Relaxed surfaces of SrFe2O4 (P21)

Miller indices refer to the conventional cell with roughly a = 8.4 Å, b = 9.1 Å, c = 5.5 Å, beta = 94.4°. A slab's termination, or an adsorbate's site, needn't be the most stable one. Unless it was free, the lattice is the bulk crystal's, which may come from another functional.

A (100) slab (16 Fe, 32 O and 8 Sr atoms), relaxed in r2SCAN:
56
Lattice="5.3832 0 0 0 8.9925 0 0 0 32.5515" pbc="T T F"
O 2.671 0.154 8.278
Sr 0.201 8.939 8.494
O 4.349 6.807 8.981
Fe 2.866 1.543 9.574
O 3.733 3.138 9.698
Fe 3.036 7.834 9.783
O 1.106 1.662 10.123
Fe 5.357 6.298 10.449
O 1.284 7.62 10.402
O 3.979 0.313 10.484
Fe 5.348 3.044 10.551
O 0.757 4.687 10.78
O 3.958 6.758 11.731
Sr 2.894 4.415 12.087
Sr 0.284 0.17 12.206
O 4.841 2.557 12.287
O 2.526 0.108 13.35
Fe 3.287 7.422 13.389
O 2.085 6.114 13.889
Fe 0.006 3.074 13.964
O 1.871 3.065 14.049
O 4.631 4.752 14.059
O 4.853 7.711 14.41
Fe 2.7 1.472 14.576
Fe 0.392 6.103 14.618
O 4.431 1.957 15.09
Sr 2.977 4.555 15.967
O 1.97 1.019 16.207
O 0.703 5.515 16.349
Sr 5.079 0.059 16.589
O 3.624 6.452 17.467
Fe 2.281 1.608 17.938
Fe 5.356 5.968 17.98
O 3.203 3.216 18.147
O 3.426 0.257 18.497
O 0.802 7.562 18.507
Fe 2.667 7.571 18.592
O 0.588 1.618 18.667
Fe 4.769 2.926 19.167
O 0.147 4.605 19.206
Sr 2.39 4.667 20.349
O 3.215 7.055 20.269
Sr 5.162 8.912 20.468
O 4.099 2.262 20.826
O 1.916 0.192 21.776
Fe 2.708 7.541 22.005
Fe 2.699 1.803 22.107
O 4.077 4.81 22.072
O 1.389 3.125 22.152
O 1.567 6.159 22.432
Fe 5.02 3.338 22.772
O 4.324 7.635 22.858
Fe 5.19 6.039 22.982
O 3.707 2.312 23.575
Sr 2.472 4.444 24.061
O 0.002 4.651 24.277

A (110) slab (16 Fe, 32 O and 8 Sr atoms), relaxed in r2SCAN with the first 25 atoms held:
56
Lattice="5.3832 0 0 -0.6773 12.367 0 0 0 26.9562" pbc="T T F"
Fe 0.038 12.223 11.121
O 2.572 0.006 11.152
O 1.353 3.343 11.202
O 1.456 6.353 11.324
O 4.304 4.819 11.372
Sr 3.671 2.4 11.54
Fe 3.314 6.375 11.476
Sr 0.328 8.677 11.756
Fe 0.663 4.827 12.052
Fe 2.688 11.559 12.633
O 2.425 9.734 12.651
O 4.431 12.238 12.68
O 3.839 7.137 13.083
O 0.926 4.704 13.873
Fe 3.241 8.684 13.926
O 3.886 2.868 14.025
O 1.998 12.322 14.164
O 4.848 9.477 14.475
Fe 0.11 3.371 14.848
Fe 2.965 1.579 15.01
Sr 3.023 5.537 14.98
Sr -0.319 11.931 15.085
O 2.104 7.981 15.199
O 1.247 2.059 15.477
Fe 0.387 8.42 15.706
O 4.049 9.323 7.953
O 0.989 11.394 7.983
O 3.013 5.96 8.31
Fe 3.509 4.202 8.523
O -0.09 3.895 8.571
Fe 0.272 9.94 8.67
Fe 3.145 7.994 8.761
Sr 3.124 11.83 8.793
O 2.685 2.643 8.876
Sr 0.515 6.243 9.01
O 1.422 8.512 9.161
Fe 0.95 2.658 9.514
O -0.053 1.179 9.993
O 4.13 7.519 10.271
O -0.415 10.599 10.346
O 4.734 6.941 16.118
O 4.062 0.975 16.409
O 4.731 4.111 16.486
O 3.64 10.431 16.816
O 1.968 5.684 17.24
Fe 0.11 5.681 17.273
O 0.94 12.001 17.369
O 0.57 9.069 17.525
Fe 2.79 11.957 17.517
Sr 3.016 8.057 17.602
Sr 0.472 1.851 18.012
Fe -0.246 10.71 18.006
Fe 3.198 4.491 18.079
O 2.54 2.96 18.589
O 4.395 5.771 18.729
O 4.037 11.935 18.934

A (10-1) slab (24 Fe, 48 O and 12 Sr atoms), relaxed in r2SCAN with the first 33 atoms held:
84
Lattice="8.9925 0 0 0 9.7068 0 0 0 29.3366" pbc="T T F"
Sr 0.001 0.37 12.22
O 2.542 3.612 12.408
Sr 4.417 5.265 12.6
O 5.891 7.482 12.573
Fe 5.982 1.695 12.706
O 2.871 7.443 12.791
Fe 7.5 6.644 13.016
O 4.343 1.118 13.319
O 8.839 7.856 13.387
Fe 3.004 2.33 13.69
O 7.367 1.531 13.914
Fe 1.486 7.28 14
O 1.394 1.493 14.132
Sr 8.913 3.709 14.105
O 7.039 5.362 14.297
Sr 4.497 8.605 14.486
O 1.286 5.675 14.949
O 4.279 6.146 15.02
O 3.5 3.428 15.087
O 2.031 8.455 15.335
Fe 1.482 0.482 15.696
Fe 7.396 1.284 15.741
Fe 2.899 5.081 15.672
Fe 5.979 5.882 15.718
O 6.528 7.616 16.079
O 7.996 2.937 16.327
O 8.776 0.219 16.394
O 5.782 0.689 16.465
Sr 0.001 7.467 16.928
O 2.542 1.003 17.117
Sr 4.417 2.655 17.308
O 5.891 4.872 17.282
Fe 5.982 8.792 17.414
O 2.299 6.464 7.964
Sr 4.098 8.039 8.161
O 2.854 0.266 8.272
Fe 5.961 3.388 8.32
O 5.917 1.55 8.464
O 8.69 0.363 8.567
O 4.266 3.913 8.569
Fe 2.952 5.157 9.006
O 7.259 4.334 9.117
Fe 1.351 0.148 9.234
Fe 7.066 0.283 9.215
Sr 8.938 6.423 9.239
O 6.536 8.161 9.29
O 1.406 4.462 9.735
Sr 3.969 1.674 9.971
O 3.72 6.24 10.353
O 1.154 8.31 10.37
O 1.637 1.439 10.597
O 4.118 8.975 10.59
Fe 1.312 3.214 11.04
Fe 7.318 4.024 10.952
Fe 2.8 7.726 11.001
Fe 5.822 8.461 11.011
O 6.646 0.487 11.266
O 7.893 5.685 11.501
O 5.762 3.291 11.748
O 8.617 2.963 11.75
O 2.864 4.823 17.539
Fe 7.565 4.095 17.693
O 4.351 8.319 18.133
O 8.865 5.283 18.352
Fe 2.905 9.401 18.401
O 1.354 8.421 18.49
O 7.413 8.689 18.543
Sr 8.89 1.067 18.878
Fe 1.596 4.771 18.907
O 7.304 2.968 19.102
Sr 4.536 6.094 19.168
O 1.549 3.083 19.718
O 4.551 2.353 19.766
O 2.164 6.146 20.072
O 2.458 0.141 20.25
Fe 2.862 1.955 20.314
Fe 1.51 7.882 20.257
Fe 7.195 8.478 20.412
Fe 6.252 2.306 20.525
O 6.239 6.938 20.547
O 7.072 0.643 20.697
Sr 7.92 5.321 20.872
O 8.87 7.802 20.978
O 6.377 3.658 21.581

A (20-1) slab (24 Fe, 48 O and 12 Sr atoms), relaxed in r2SCAN with the first 30 atoms held:
84
Lattice="8.9925 0 0 0 13.1859 0 0 0 25.4028" pbc="T T F"
O 2.031 7.117 10.771
O 6.528 6.069 11.166
O 5.891 3.075 11.309
Fe 7.5 2.135 11.424
Sr 8.913 12.191 11.394
O 2.871 2.962 11.499
Fe 1.482 8.608 11.727
Sr 0.001 5.625 11.906
Fe 7.396 9.341 12.056
O 7.039 0.48 12.163
O 8.839 3.135 12.203
O 3.5 11.577 12.21
O 8.776 8.113 12.285
O 5.782 8.527 12.52
Fe 1.486 2.377 12.57
Fe 5.982 6.69 12.833
O 1.286 0.54 12.883
O 4.279 0.954 13.118
O 4.343 5.932 13.2
O 2.542 8.587 13.24
O 7.996 10.676 13.193
Fe 2.899 12.912 13.347
Sr 4.497 3.442 13.497
Fe 5.979 0.459 13.676
O 7.367 6.105 13.903
Fe 3.004 6.932 13.979
Sr 4.417 10.062 14.009
O 1.394 5.992 14.093
O 2.031 2.998 14.237
O 6.528 1.95 14.632
O 0.095 0.897 7.537
O 1.992 7.802 8.058
Sr 8.242 3.205 8.282
O 7.287 11.598 8.269
Fe 7.583 0.234 8.415
Sr 0.21 9.459 8.561
O 6.339 1.486 8.721
O 6.763 5.032 8.738
O 6.207 8.413 8.655
O 2.606 2.252 8.836
Fe 1.317 0.926 8.947
Fe 1.309 6.524 9.131
Fe 6.246 10.326 9.132
Fe 6.932 6.814 9.294
O 8.644 7.254 9.415
O 0.972 4.691 9.466
Sr 3.914 8.025 9.45
O 4.472 10.513 9.573
O 4 5.03 9.712
O 2.226 12.732 9.771
Fe 2.596 3.844 9.854
O 8.682 1.212 10.06
Fe 5.681 4.596 10.214
Sr 4.418 1.19 10.315
O 1.578 10.036 10.524
O 7.543 10.193 10.456
Fe 3.036 11.221 10.473
Sr 8.763 8.01 14.834
O 5.962 12.174 14.845
Fe 7.441 11.046 14.938
O 2.78 11.854 14.874
Fe 1.256 4.494 15.186
Fe 7.165 5.21 15.544
O 4.011 7.817 15.464
O 6.624 9.466 15.549
O 8.595 4.13 15.805
O 4.133 1.944 15.865
O 5.597 4.303 15.898
O 8.895 11.634 15.916
Fe 1.636 11 16.074
Sr 8.488 0.895 16.15
Fe 2.456 2.458 16.183
O 1.459 9.065 16.19
Fe 5.836 2.463 16.263
Fe 5.709 8.192 16.504
O 2.447 4.334 16.614
O 6.826 6.754 16.639
Sr 4.279 12.926 16.811
O 1.747 1.007 16.909
Fe 3.119 8.955 17.022
Sr 4.272 5.68 17.275
O 3.144 10.783 17.283
O 6.397 1.177 17.366
O 4.465 8.089 17.938
